Relaxed surfaces of LuSb3Se6 (P21/c)

Miller indices refer to the conventional cell with roughly a = 8.1 Å, b = 11.4 Å, c = 12.9 Å, beta = 108.2°. A slab's termination, or an adsorbate's site, needn't be the most stable one. Unless it was free, the lattice is the bulk crystal's, which may come from another functional.

A (001) slab (4 Lu, 12 Sb and 24 Se atoms), relaxed in r2SCAN+rVV10:
40
Lattice="8.0944 0 0 0 11.1998 0 0 0 26.8298" pbc="T T F"
Se 7.16 9.262 7.675
Se 3.039 9.28 7.752
Se 1.043 6.102 8.618
Sb 5.109 10.803 8.593
Se 5.091 6.097 8.662
Lu 1.026 10.899 8.859
Se 2.948 1.603 9.601
Se 7.241 1.61 9.573
Sb 7.14 7.497 9.718
Sb 3.054 7.395 9.763
Sb 1.031 3.527 10.846
Sb 5.113 3.727 10.915
Se 5.157 9.728 10.95
Se 0.932 9.651 11.157
Se 3.069 5.111 11.89
Sb 3.028 0.346 12.024
Lu 7.122 0.292 12.012
Se 7.125 5.093 12.033
Se 5.077 1.961 12.909
Se 1.042 2.011 13.006
Se 5.132 7.611 13.824
Se 1.098 7.561 13.921
Sb 3.146 5.946 14.806
Lu 7.147 5.891 14.818
Se 7.144 10.693 14.797
Se 3.105 10.71 14.94
Se 5.243 4.051 15.673
Se 1.017 4.128 15.88
Sb 1.062 9.327 15.915
Sb 5.143 9.127 15.984
Sb 3.12 1.795 17.067
Sb 7.129 1.897 17.112
Se 3.226 7.203 17.228
Se 7.027 7.21 17.257
Lu 5.149 5.299 17.97
Se 1.084 0.497 18.168
Se 5.131 0.502 18.212
Sb 1.065 5.203 18.237
Se 3.136 3.68 19.078
Se 7.109 3.662 19.154

A (001) slab with CO added as an adsorbate (1 C, 4 Lu, 1 O, 12 Sb and 24 Se atoms), relaxed in r2SCAN+rVV10 with the first 20 atoms held:
42
Lattice="8.0944 0 0 0 11.1998 0 0 0 26.8298" pbc="T T F"
Se 7.16 9.262 6.425
Se 3.039 9.28 6.502
Sb 5.109 10.803 7.343
Se 1.043 6.102 7.368
Se 5.091 6.097 7.412
Lu 1.026 10.899 7.609
Se 7.241 1.61 8.323
Se 2.948 1.603 8.351
Sb 3.054 7.395 8.513
Sb 7.14 7.497 8.468
Sb 1.031 3.527 9.596
Sb 5.113 3.727 9.665
Se 5.157 9.728 9.7
Se 0.932 9.651 9.907
Se 3.069 5.111 10.64
Sb 3.028 0.346 10.774
Lu 7.122 0.292 10.762
Se 7.125 5.093 10.783
Se 5.077 1.961 11.659
Se 1.042 2.011 11.756
Se 5.122 7.606 12.57
Se 1.085 7.546 12.663
Se 7.135 10.693 13.546
Sb 3.152 5.932 13.551
Lu 7.127 5.88 13.58
Se 3.096 10.713 13.687
Se 5.239 4.05 14.411
Se 1.007 4.12 14.637
Sb 1.053 9.308 14.648
Sb 5.139 9.134 14.723
Sb 3.109 1.784 15.82
Sb 7.117 1.903 15.874
Se 3.208 7.2 15.969
Se 7.032 7.224 16
Lu 5.125 5.3 16.761
Se 1.071 0.495 16.92
Se 5.12 0.497 16.971
Sb 1.065 5.2 16.99
Se 3.119 3.668 17.844
Se 7.105 3.66 17.919
C 5.236 6.893 18.714
O 5.3 7.692 19.505

A (001) slab (4 Lu, 12 Sb and 24 Se atoms), relaxed in HSE06+D4 with the first 20 atoms held:
40
Lattice="8.0944 0 0 0 11.1998 0 0 0 26.8298" pbc="T T F"
Se 7.16 9.262 6.425
Se 3.039 9.28 6.502
Sb 5.109 10.803 7.343
Se 1.043 6.102 7.368
Se 5.091 6.097 7.412
Lu 1.026 10.899 7.609
Se 7.241 1.61 8.323
Se 2.948 1.603 8.351
Sb 3.054 7.395 8.513
Sb 7.14 7.497 8.468
Sb 1.031 3.527 9.596
Sb 5.113 3.727 9.665
Se 5.157 9.728 9.7
Se 0.932 9.651 9.907
Se 3.069 5.111 10.64
Sb 3.028 0.346 10.774
Lu 7.122 0.292 10.762
Se 7.125 5.093 10.783
Se 5.077 1.961 11.659
Se 1.042 2.011 11.756
Se 5.128 7.652 12.528
Se 1.117 7.598 12.626
Lu 7.152 5.941 13.519
Sb 3.159 5.994 13.507
Se 7.152 10.679 13.526
Se 3.108 10.7 13.641
Se 5.236 4.099 14.333
Se 1.031 4.163 14.517
Sb 1.076 9.333 14.618
Sb 5.15 9.136 14.689
Sb 3.125 1.845 15.634
Sb 7.136 1.944 15.68
Se 3.227 7.231 15.913
Se 7.032 7.25 15.953
Lu 5.152 5.324 16.649
Se 1.09 0.569 16.739
Se 5.135 0.579 16.787
Sb 1.072 5.203 16.868
Se 3.121 3.667 17.677
Se 7.137 3.651 17.751

A (001) slab with CO added as an adsorbate (1 C, 4 Lu, 1 O, 12 Sb and 24 Se atoms), relaxed in HSE06+D4 with the first 20 atoms held:
42
Lattice="8.0944 0 0 0 11.1998 0 0 0 26.8298" pbc="T T F"
Se 7.16 9.262 6.425
Se 3.039 9.28 6.502
Sb 5.109 10.803 7.343
Se 1.043 6.102 7.368
Se 5.091 6.097 7.412
Lu 1.026 10.899 7.609
Se 7.241 1.61 8.323
Se 2.948 1.603 8.351
Sb 3.054 7.395 8.513
Sb 7.14 7.497 8.468
Sb 1.031 3.527 9.596
Sb 5.113 3.727 9.665
Se 5.157 9.728 9.7
Se 0.932 9.651 9.907
Se 3.069 5.111 10.64
Sb 3.028 0.346 10.774
Lu 7.122 0.292 10.762
Se 7.125 5.093 10.783
Se 5.077 1.961 11.659
Se 1.042 2.011 11.756
Se 5.1 7.642 12.523
Se 1.087 7.581 12.617
Lu 7.116 5.927 13.529
Sb 3.145 5.978 13.507
Se 7.129 10.682 13.525
Se 3.082 10.706 13.639
Se 5.212 4.098 14.326
Se 1.004 4.157 14.531
Sb 1.052 9.314 14.598
Sb 5.123 9.141 14.671
Sb 3.097 1.842 15.656
Sb 7.109 1.947 15.708
Se 3.197 7.234 15.902
Se 7.024 7.263 15.941
Lu 5.116 5.326 16.684
Se 1.062 0.559 16.752
Se 5.107 0.572 16.806
Sb 1.047 5.211 16.873
Se 3.086 3.669 17.696
Se 7.116 3.656 17.772
C 5.162 7.01 18.622
O 5.183 7.851 19.36
